Relaxed point defects in KPrMo2O8 (I-4)

Each is one defect in a periodic cell, named by the atoms that it adds and removes. Nearby atoms may have rearranged, and its site needn't be the most stable one. Unless it was free, the lattice is the bulk crystal's, which may come from another functional.

Pr in place of one Mo atom (K5Mo9O40Pr6, charge -3), loosely relaxed in r2SCAN:
60
Lattice="8.1176 2.7059 -5.9611 -2.7059 8.1176 -5.9611 8.1176 2.7059 5.9611" pbc="T T T"
O 6.642 9.213 -10.053
Mo 5.255 8.362 -9.198
Pr 8.13 10.959 -8.926
O 6.275 7.112 -8.383
O 4.567 9.323 -7.882
O 8.75 6.82 -7.049
O 7.479 9.476 -7.037
O 3.344 6.818 -6.889
O 2.062 9.415 -6.859
Mo 8.118 8.153 -6.051
Pr 8.117 2.706 -5.96
K 5.38 5.478 -6.016
Mo 2.74 8.116 -5.87
K 10.755 10.792 -5.903
O 6.819 7.474 -5.062
O 9.416 8.755 -5.031
O 1.407 7.485 -4.872
O 4.062 8.757 -4.882
O 9.433 3.887 -4.464
O 12.211 12.349 -4.463
O 6.885 4.317 -4.089
O 6.91 9.978 -4.037
O 1.45 4.595 -3.917
O 3.959 6.229 -3.917
O 9.476 6.367 -3.846
O 12.17 9.867 -3.848
O 9.124 11.685 -3.54
Mo 8.272 5.167 -3.235
Pr 5.395 2.571 -2.964
Mo 2.705 5.412 -2.979
Pr 5.545 8.103 -2.995
Pr 10.822 8.118 -2.979
Mo 7.872 10.668 -2.722
O 7.255 6.419 -2.418
O 12.573 6.771 -2.11
O 9.073 9.465 -2.11
O 3.522 4.157 -2.042
O 1.888 6.666 -2.042
O 8.961 4.205 -1.921
O 3.8 9.591 -1.868
O 15.055 6.729 -1.495
O 6.592 9.506 -1.496
O 6.049 4.052 -1.075
O 4.777 6.709 -1.089
O 11.465 4.114 -0.896
O 10.185 6.712 -0.927
Mo 5.409 5.376 -0.09
K 8.148 8.05 -0.055
K 8.117 2.705 0.002
K 2.772 2.737 0.058
Mo 10.786 5.413 0.093
O 4.111 4.773 0.93
O 6.707 6.055 0.899
O 9.462 4.774 1.077
O 12.119 6.046 1.092
O 6.616 3.55 1.924
O 4.404 1.842 2.424
Pr 7.981 5.427 2.968
Mo 5.655 2.86 3.239
O 9.729 3.938 4.092

Pr in place of one Mo atom (K5Mo9O40Pr6, charge -2, atomic moments summing to 0.9 μB), loosely relaxed in r2SCAN:
60
Lattice="8.1176 2.7059 -5.9611 -2.7059 8.1176 -5.9611 8.1176 2.7059 5.9611" pbc="T T T"
O 6.631 9.231 -10.021
Mo 5.268 8.348 -9.156
Pr 8.149 10.938 -8.904
O 6.283 7.102 -8.347
O 4.557 9.322 -7.874
O 8.759 6.81 -7.046
O 7.483 9.465 -7.025
O 3.328 6.813 -6.899
O 2.042 9.407 -6.868
Pr 8.116 2.706 -5.959
K 5.377 5.476 -6.005
Mo 8.123 8.137 -6.042
Mo 2.725 8.111 -5.878
K 10.759 10.79 -5.912
O 6.826 7.454 -5.051
O 9.42 8.739 -5.02
O 1.397 7.476 -4.873
O 4.051 8.751 -4.893
O 9.429 3.87 -4.469
O 12.217 12.361 -4.468
O 6.896 4.299 -4.061
O 6.912 9.968 -4.044
O 1.453 4.589 -3.914
O 3.959 6.235 -3.913
O 9.475 6.34 -3.844
O 12.172 9.891 -3.843
O 9.132 11.692 -3.574
Mo 8.257 5.181 -3.193
Mo 2.706 5.412 -2.979
Pr 5.526 8.085 -3.014
Pr 10.821 8.118 -2.979
Pr 5.377 2.591 -2.943
Mo 7.885 10.681 -2.763
O 7.251 6.429 -2.381
O 12.599 6.77 -2.115
O 9.047 9.466 -2.114
O 3.529 4.158 -2.045
O 1.882 6.665 -2.045
O 8.971 4.205 -1.914
O 3.819 9.604 -1.897
O 15.067 6.725 -1.491
O 6.576 9.513 -1.489
O 6.044 4.064 -1.065
O 4.768 6.719 -1.087
O 11.486 4.122 -0.907
O 10.2 6.716 -0.939
Mo 5.403 5.391 -0.082
K 2.768 2.738 0.047
K 8.117 2.705 0.001
K 8.149 8.054 -0.045
Mo 10.802 5.419 0.084
O 4.106 4.789 0.941
O 6.699 6.075 0.909
O 9.474 4.779 1.065
O 12.129 6.054 1.089
O 6.617 3.559 1.916
O 4.394 1.836 2.386
Pr 8.002 5.447 2.944
Mo 5.641 2.847 3.196
O 9.707 3.927 4.063

Mo in place of one O atom (K5Mo11O39Pr5, charge +2), loosely relaxed in r2SCAN:
60
Lattice="8.1176 2.7059 -5.9611 -2.7059 8.1176 -5.9611 8.1176 2.7059 5.9611" pbc="T T T"
Mo 5.502 8.093 -9.046
Pr 8.193 10.599 -8.93
O 6.154 6.736 -8.122
O 4.637 9.297 -8.109
O 3.272 6.782 -7.053
O 7.317 9.161 -6.971
O 2.173 9.469 -7.002
O 8.883 6.809 -6.925
K 10.915 11.034 -6.154
K 5.336 5.407 -6.003
Mo 2.8 8.153 -6.02
Mo 8.198 8.065 -5.92
O 4.223 8.698 -5.13
O 9.484 8.948 -5.106
O 1.526 7.67 -4.879
O 12.351 12.894 -4.886
O 7.197 7.151 -4.666
O 12.417 10.062 -4.179
O 9.253 11.798 -4.111
O 6.786 9.838 -3.969
O 1.52 4.509 -3.851
O 6.784 4.595 -3.878
O -1.251 6.171 -3.879
O 3.953 6.239 -3.867
O 9.7 6.532 -3.68
Mo 7.957 5.779 -3.179
Pr 10.929 8.53 -3.222
Mo 7.979 10.883 -3.159
Pr 5.554 2.779 -2.979
Pr 5.247 8.166 -3.015
Mo 2.76 5.345 -2.913
O 3.02 9.524 -2.616
O 8.908 4.217 -2.406
O 8.955 9.701 -2.3
O 12.106 6.508 -2.245
O 3.614 4.068 -2.037
Mo 10.302 5.504 -2.045
O 1.851 6.572 -1.996
O 7.145 6.767 -2.025
O 5.825 9.529 -1.126
O 11.261 3.946 -1.036
O 6.17 4.176 -1.01
O 4.662 6.587 -1.007
O 15.568 6.799 -0.936
O 9.958 6.476 -0.472
K 8.159 2.741 -0.105
K 8.18 8.328 -0.089
Mo 0.031 0.05 -0.013
K 2.812 2.635 0.026
Mo 5.504 5.422 0.024
Mo 10.958 5.089 0.457
O 1.433 0.554 0.949
O 6.813 6.162 0.936
O 12.311 6.063 1.027
O 4.414 4.55 1.234
O 9.549 4.424 1.375
O 6.806 3.637 2.083
Mo 5.284 2.982 2.694
Pr 8.13 5.416 3.033
O 9.926 3.842 3.962

Mo in place of one O atom (K5Mo11O39Pr5, charge +4), loosely relaxed in r2SCAN:
60
Lattice="8.1176 2.7059 -5.9611 -2.7059 8.1176 -5.9611 8.1176 2.7059 5.9611" pbc="T T T"
O 4.347 10.128 -10.771
O 6.665 9.028 -9.773
Mo 5.396 8.198 -8.837
Pr 8.081 10.747 -8.736
O 6.231 6.922 -7.918
O 4.48 9.424 -7.939
O 8.784 6.88 -6.958
O 7.363 4.136 -6.858
O 3.173 6.9 -6.911
O 7.335 9.409 -6.914
Mo -0.218 8.02 -6.752
O 1.656 9.163 -6.771
K 5.277 5.529 -5.916
Mo 8.065 8.125 -5.928
K 10.924 10.672 -5.906
Mo 2.677 8.053 -5.723
O 0.751 7.543 -5.168
O 4.095 8.815 -5.088
O 6.859 7.352 -4.879
O 9.299 8.838 -4.869
O 3.268 6.585 -4.245
O 6.783 10.02 -3.996
O 6.959 4.547 -3.926
O 9.503 6.174 -3.927
O 1.294 4.467 -3.775
O 1.784 9.589 -3.82
O 12.285 10.015 -3.768
O 9.655 11.689 -3.826
Mo 8.094 11.016 -3.317
Pr 5.508 2.763 -2.959
Mo 8.207 5.394 -3.011
Mo 2.532 5.464 -3.039
Pr 5.627 8.131 -3.019
Pr 10.741 8.189 -2.999
O 3.694 4.392 -2.29
O 12.571 6.654 -2.224
O 8.724 9.559 -2.17
O 9.042 4.118 -2.083
O 7.381 6.662 -2.112
O 1.755 6.612 -1.953
O 3.942 9.714 -1.693
O 11.854 4.212 -1.15
O 6.433 9.539 -1.151
O 4.923 6.818 -1.058
O 5.942 4.078 -0.961
O 10.218 6.578 -0.899
Mo 5.053 10.66 -0.33
K 2.812 3.034 -0.074
K 8.049 2.866 0.029
Mo 11.039 5.33 0.014
Mo 5.385 5.459 -0.005
K 8.107 7.758 0.077
O 4.004 4.972 0.973
O 12.281 6.094 0.986
O 6.699 5.906 1.102
O 9.96 4.463 1.176
O 6.623 3.376 2.264
Pr 7.974 5.474 3.091
Mo 5.398 2.583 3.187
O 9.939 4.044 3.938

Mo in place of one O atom (K5Mo11O39Pr5, charge +3, atomic moments summing to 0.9 μB), loosely relaxed in r2SCAN:
60
Lattice="8.1176 2.7059 -5.9611 -2.7059 8.1176 -5.9611 8.1176 2.7059 5.9611" pbc="T T T"
Mo 5.479 8.04 -8.979
Pr 8.14 10.518 -8.931
O 6.177 6.695 -8.07
O 4.663 9.322 -8.088
O 3.421 6.943 -6.992
O 8.894 6.839 -6.927
O 7.335 9.139 -6.918
O 2.177 9.539 -6.863
O 7.524 4.136 -6.831
K 10.978 10.968 -6.159
K 5.39 5.355 -5.979
K 5.457 10.811 -6.018
Mo 8.239 8.064 -5.871
Mo 2.782 8.192 -5.902
O 9.548 8.943 -5.1
O -1.265 8.499 -5.046
O 1.48 7.529 -4.918
O 12.29 12.866 -4.936
O 4.142 3.439 -4.821
O 4.007 8.875 -4.792
O 7.288 7.104 -4.585
O 6.906 9.807 -4.056
O 12.397 10.002 -4.113
O 9.274 11.831 -4.082
O -1.278 6.042 -3.87
O 4.02 6.247 -3.909
O 1.582 4.44 -3.831
O 6.986 4.501 -3.833
O 9.812 6.523 -3.673
Mo 8.005 10.902 -3.179
Mo 8.152 5.68 -3.121
Pr 5.51 8.033 -3.102
Pr 10.842 8.592 -3.074
Pr 5.577 2.751 -2.986
Mo 2.823 5.35 -2.951
O 9.118 4.149 -2.321
O 12.263 6.794 -2.216
O 8.943 9.76 -2.216
O 1.926 6.605 -2.069
Mo 10.549 5.441 -2.048
O 3.701 4.187 -1.947
O 7.322 6.625 -1.938
O 5.708 9.513 -1.239
O 4.804 6.682 -1.104
O 6.248 4.147 -1.047
O 11.442 3.981 -0.928
O 10.081 6.592 -0.607
Mo 5.541 5.432 -0.115
K 8.165 8.274 -0.055
K 2.66 2.562 -0.04
Mo 5.417 10.819 -0.04
Mo 10.939 5.179 0.461
O 6.792 6.011 0.956
O 4.369 4.545 1.083
O 9.518 4.455 1.312
O 3.799 1.858 2.433
Mo 5.036 3.223 2.352
O 6.752 3.367 2.507
Pr 8.146 5.42 3.078
O 9.885 3.849 3.901

Mo in place of one O atom (K5Mo11O39Pr5, charge +1, atomic moments summing to 0.9 μB), loosely relaxed in r2SCAN:
60
Lattice="8.1176 2.7059 -5.9611 -2.7059 8.1176 -5.9611 8.1176 2.7059 5.9611" pbc="T T T"
Mo 5.473 8.099 -9.022
Pr 8.178 10.58 -8.886
O 6.153 6.759 -8.09
O 4.65 9.337 -8.089
O 3.337 6.839 -7.014
O 2.167 9.48 -7.003
O 8.832 6.788 -6.923
O 7.33 9.177 -6.931
K 10.863 10.954 -6.086
K 5.355 5.376 -5.995
Mo 2.794 8.178 -5.993
Mo 8.183 8.046 -5.886
O 4.175 8.76 -5.058
O 9.467 8.911 -5.05
O 1.508 7.664 -4.874
O 12.333 12.83 -4.912
O 7.145 7.162 -4.654
O 12.337 10.07 -4.086
O 9.191 11.781 -4.119
O 6.807 9.866 -3.972
O 1.524 4.494 -3.895
O 6.892 4.524 -3.927
O -1.292 6.175 -3.884
O 3.966 6.247 -3.882
O 9.702 6.495 -3.803
Mo 8.039 5.715 -3.165
Pr 10.925 8.434 -3.122
Mo 8.018 10.861 -3.128
Pr 5.56 2.797 -2.998
Mo 2.763 5.335 -2.953
Pr 5.323 8.121 -3
O 3.103 9.399 -2.492
O 8.942 4.18 -2.322
Mo 10.466 5.418 -2.224
O 8.976 9.698 -2.215
O 12.277 6.568 -2.129
O 3.612 4.082 -2.05
O 1.853 6.537 -2.012
O 7.247 6.745 -2.024
O 5.907 9.529 -1.123
O 11.324 3.977 -1.001
O 6.145 4.193 -1.016
O 4.692 6.642 -1.041
O 15.548 6.733 -0.981
O 10.16 6.671 -0.7
K 8.134 2.756 -0.083
K 8.198 8.268 -0.053
Mo 0.023 0.021 -0.01
K 2.795 2.637 0.007
Mo 5.458 5.439 0.018
Mo 10.872 5.247 0.342
O 1.407 0.558 0.952
O 6.731 6.197 0.988
O 4.259 4.662 1.117
O 12.269 6.083 1.083
O 9.448 4.602 1.202
O 6.632 3.67 2.042
Mo 5.256 2.793 2.774
Pr 8.063 5.393 2.999
O 9.916 3.903 3.883

Mo in place of one K atom (K4Mo11O40Pr5, charge +5), loosely relaxed in r2SCAN:
60
Lattice="8.1176 2.7059 -5.9611 -2.7059 8.1176 -5.9611 8.1176 2.7059 5.9611" pbc="T T T"
O 6.689 9.005 -9.634
Pr 8.207 10.897 -9.064
Mo 5.385 8.297 -8.694
O 6.172 7.013 -7.8
O 4.625 9.719 -7.738
O 1.927 9.385 -7.118
O 3.347 6.987 -7.033
O 8.624 7.028 -6.948
O 6.904 9.698 -6.634
Mo 2.787 8.319 -6.05
K 10.953 10.758 -6.027
K 5.347 5.273 -5.903
Mo 7.909 8.199 -5.874
O 4.29 9.326 -5.295
O 1.614 7.601 -4.98
O 9.431 3.318 -4.938
O 9.244 8.757 -4.893
O 12.212 12.914 -4.945
O 6.842 7.337 -4.807
O 6.516 10.035 -4.192
O 9.215 11.582 -4.13
O 1.543 4.4 -3.88
O 3.872 6.414 -3.887
O 6.838 4.513 -3.674
O 9.418 5.994 -3.655
O 12.222 10.238 -3.661
Mo 7.933 10.795 -3.232
Pr 5.321 2.622 -3.102
Mo 2.709 5.409 -2.982
Pr 10.822 8.117 -2.985
Pr 5.488 8.028 -2.865
Mo 8.138 5.221 -2.732
O 12.95 6.714 -2.315
O 3.599 9.543 -2.295
O 8.7 9.513 -2.307
O 3.719 4.246 -2.078
O 1.704 6.575 -2.082
O 8.901 3.8 -1.777
O 7.346 6.494 -1.826
O 11.597 4.136 -1.16
O 10.182 6.54 -1.072
O 4.892 6.512 -0.989
O 15.624 6.728 -1.024
O 6.027 9.508 -1.025
O 6.621 3.82 -0.672
K 2.568 2.769 -0.064
Mo 10.739 5.205 -0.091
Mo 8.115 2.704 -0.004
Mo 5.613 5.331 0.073
K 8.182 8.245 0.06
O 9.235 4.2 0.663
O 11.914 5.918 0.981
O 4.284 4.769 1.058
O 6.682 6.182 1.145
O 4.318 1.938 1.823
O 7.023 3.486 1.769
Mo 5.598 2.727 2.721
Pr 8.037 5.498 3.095
O 9.93 3.981 3.667
Mo 8.118 2.705 5.958

Mo in place of one K atom (K4Mo11O40Pr5, charge +4, atomic moments summing to 0.9 μB), loosely relaxed in r2SCAN:
60
Lattice="8.1176 2.7059 -5.9611 -2.7059 8.1176 -5.9611 8.1176 2.7059 5.9611" pbc="T T T"
O 6.654 8.999 -9.601
Pr 8.182 10.877 -8.958
Mo 5.419 8.296 -8.587
O 6.195 6.916 -7.849
O 4.682 9.735 -7.57
O 1.949 9.347 -7.058
O 3.319 6.906 -6.998
O 8.692 6.968 -7.032
O 7.09 9.579 -6.782
Mo 2.751 8.23 -5.978
Mo 5.411 10.821 -5.964
K 10.984 10.81 -6.014
K 5.4 5.246 -5.916
Mo 8 8.161 -5.95
O 4.167 9.144 -5.144
O 9.46 3.242 -4.935
O 6.882 7.358 -4.872
O 1.556 7.538 -4.897
O 9.325 8.726 -4.93
O 12.185 12.987 -4.936
O 6.497 10.091 -4.357
O 9.314 11.604 -4.081
O 1.513 4.451 -3.899
O 3.896 6.365 -3.902
O 6.87 4.523 -3.64
O 9.434 5.887 -3.557
O 12.209 10.341 -3.557
Mo 7.936 10.828 -3.341
Pr 5.344 2.647 -2.996
Mo 2.705 5.409 -2.984
Pr 5.466 8.047 -2.972
Pr 10.821 8.116 -2.984
Mo 8.106 5.225 -2.626
O 13.055 6.728 -2.414
O 8.6 9.501 -2.409
O 3.592 9.576 -2.327
O 3.663 4.218 -2.067
O 1.749 6.601 -2.068
O 7.331 6.604 -1.886
O 8.845 3.785 -1.612
O 11.578 4.176 -1.096
O 4.834 6.558 -1.072
O 10.213 6.619 -1.038
O 15.696 6.753 -1.031
O 5.951 9.477 -1.032
O 6.438 3.944 -0.82
K 2.543 2.713 -0.052
Mo 10.776 5.294 -0.018
Mo 5.524 5.363 0.01
K 8.128 8.274 0.046
Mo 5.411 10.82 -0.004
O 9.355 4.384 0.81
O 4.199 4.798 1.028
O 11.969 5.985 1.066
O 6.642 6.164 1.089
O 7.035 3.432 1.603
O 4.214 1.918 1.881
Mo 5.595 2.692 2.618
Pr 8.06 5.474 2.99
O 9.938 3.947 3.633

Mo in place of one Pr atom (K5Mo11O40Pr4, charge +3), relaxed in r2SCAN:
60
Lattice="8.1176 2.7059 -5.9611 -2.7059 8.1176 -5.9611 8.1176 2.7059 5.9611" pbc="T T T"
O 6.68 8.99 -9.916
Mo 5.631 8 -8.943
Pr 8.089 10.878 -8.93
O 6.654 6.464 -8.333
O 4.7 9.149 -8.017
O 7.387 9.113 -7.207
O 8.794 6.581 -7.064
O 7.468 4.261 -7.015
O 3.268 6.782 -6.995
O 2.134 9.442 -7.007
Mo 8.082 2.881 -6.061
Mo 8.17 7.953 -6.082
Mo 2.705 8.118 -5.963
K 5.413 10.741 -5.995
K 10.818 10.839 -5.961
K 5.331 5.418 -5.932
O 9.464 8.655 -5.096
O 12.2 12.989 -5.083
O 9.351 3.432 -4.959
O 6.902 7.399 -4.985
O 1.374 7.557 -4.925
O 4.031 8.693 -4.922
O 6.808 4.616 -3.876
O 3.76 6.135 -3.9
O 9.431 6.214 -3.862
O 12.486 9.924 -3.907
O 6.832 9.951 -3.943
O 9.134 11.699 -3.892
O 1.063 4.207 -3.622
Pr 5.461 2.733 -2.993
Mo 2.601 5.206 -2.983
Mo 8.114 5.415 -2.981
Pr 5.426 8.07 -2.97
Pr 10.771 8.1 -2.995
Mo 7.893 10.909 -2.954
O 8.91 4.103 -2.09
O 1.827 6.465 -2.053
O 7.311 6.728 -2.096
O 8.847 9.734 -2.082
O 3.592 9.819 -2.08
O 3.579 4.141 -2.014
O 12.653 6.694 -2.012
O 6.168 9.862 -1.255
O 6.142 4.186 -1.007
O 10.101 6.633 -0.972
O 11.339 4.07 -0.853
O 4.853 6.742 -0.884
K 2.789 2.708 0.032
K 8.125 8.204 -0.032
Mo 10.647 5.367 0.13
Mo 5.579 5.451 0.094
O 6.947 6.085 1.045
O 9.264 4.757 1.115
O 11.823 6.139 1.244
O 4.465 4.639 1.26
O 4.327 1.983 2.08
O 7.085 3.957 2.374
Mo 5.497 2.944 2.951
Mo 8.147 5.408 2.979
O 9.611 4.371 3.623

Mo in place of one Pr atom (K5Mo11O40Pr4, charge +4, atomic moments summing to 0.8 μB), loosely relaxed in r2SCAN:
60
Lattice="8.1176 2.7059 -5.9611 -2.7059 8.1176 -5.9611 8.1176 2.7059 5.9611" pbc="T T T"
O 6.678 8.994 -9.919
Mo 5.622 8.009 -8.949
Pr 8.103 10.879 -8.93
O 6.645 6.479 -8.337
O 4.681 9.172 -8.041
O 7.387 9.099 -7.202
O 7.482 4.325 -7.051
O 3.283 6.789 -6.994
O 2.114 9.431 -7.011
Mo 8.157 7.945 -6.084
Mo 2.703 8.117 -5.963
K 5.424 10.736 -6.002
K 10.821 10.838 -5.958
K 5.316 5.417 -5.927
O 9.448 8.652 -5.12
O 12.215 13.001 -5.126
O 9.35 3.439 -4.968
O 6.893 7.405 -4.988
O 1.382 7.54 -4.92
O 4.017 8.714 -4.915
O 6.826 4.591 -3.889
O 3.801 6.163 -3.872
O 9.404 6.239 -3.883
O 12.495 9.918 -3.923
O 6.835 9.951 -3.947
O 9.124 11.702 -3.899
O 1.079 4.204 -3.592
Pr 5.472 2.711 -2.984
Mo 2.636 5.21 -2.983
Mo 8.111 5.416 -2.984
Pr 5.407 8.069 -2.969
Pr 10.763 8.117 -2.983
Mo 7.902 10.895 -2.954
O 8.937 4.128 -2.087
O 7.284 6.71 -2.095
O 8.864 9.701 -2.108
O 3.591 9.837 -2.072
O 3.595 4.139 -2.009
O 1.836 6.438 -2.034
O 12.65 6.689 -2.002
O 6.18 9.891 -1.259
O 0.664 3.825 -1.124
O 6.153 4.181 -1.003
O 10.102 6.641 -0.979
O 4.861 6.724 -0.852
O 11.337 4.081 -0.827
Mo -0.022 0.196 -0.115
K 2.807 2.711 0.036
K 8.115 8.204 -0.036
Mo 5.594 5.434 0.105
Mo 10.639 5.384 0.129
O 9.222 4.796 1.122
O 6.988 6.056 1.073
O 11.802 6.16 1.248
O 4.491 4.611 1.268
O 4.273 1.952 2.121
O 7.07 3.946 2.388
Mo 5.463 2.932 2.948
Mo 8.134 5.398 2.983
O 9.612 4.36 3.603

Mo in place of one Pr atom (K5Mo11O40Pr4, charge +2, atomic moments summing to 0.9 μB), loosely relaxed in r2SCAN:
60
Lattice="8.1176 2.7059 -5.9611 -2.7059 8.1176 -5.9611 8.1176 2.7059 5.9611" pbc="T T T"
O 6.691 9.048 -9.876
Mo 5.596 8.017 -8.954
Pr 8.091 10.866 -8.939
O 6.522 6.608 -8.204
O 4.691 9.148 -7.975
O 7.442 9.223 -7.152
O 3.246 6.77 -6.986
O 2.169 9.467 -6.998
Mo 8.181 7.923 -6.192
K 5.319 5.401 -5.966
Mo 2.708 8.122 -5.963
K 5.425 10.733 -5.958
K 10.822 10.827 -5.958
O 9.479 8.542 -5.174
O 9.299 3.471 -5.079
O 6.947 7.356 -5.082
O 1.359 7.585 -4.935
O 4.053 8.662 -4.931
O 6.765 4.671 -3.851
O 3.76 6.152 -3.924
O 6.83 9.897 -3.913
O 12.423 9.962 -3.927
O 9.201 11.7 -3.942
O 9.476 6.164 -3.843
O 1.216 4.303 -3.739
Pr 5.454 2.742 -2.985
Mo 2.613 5.232 -2.971
Mo 8.12 5.413 -2.98
Pr 5.433 8.073 -2.974
Pr 10.78 8.104 -2.99
Mo 7.934 10.917 -2.995
O 8.866 4.052 -2.119
O 12.599 6.7 -2.051
O 7.372 6.764 -2.107
O 3.633 4.136 -2.043
O 1.837 6.51 -2.034
O 3.571 9.729 -2.021
O 8.862 9.77 -2.048
O 0.688 3.841 -1.302
O 15.55 6.989 -1.297
O 6.093 9.719 -1.19
O 6.176 4.235 -0.895
O 10.057 6.585 -0.866
O 11.241 4.065 -0.778
O 4.987 6.773 -0.8
K 2.802 2.723 -0.002
K 8.106 8.217 0.003
Mo 10.625 5.357 0.246
Mo 5.608 5.472 0.215
O 14.885 4.997 0.789
O 4.309 4.741 1.179
O 11.929 6.104 1.203
O 9.243 4.72 1.311
O 6.981 6.097 1.286
O 4.372 1.977 2.029
O 6.913 3.814 2.235
Mo 5.509 2.891 2.996
Mo 8.119 5.408 2.98
O 9.719 4.194 3.744
Mo 8.065 2.906 5.73
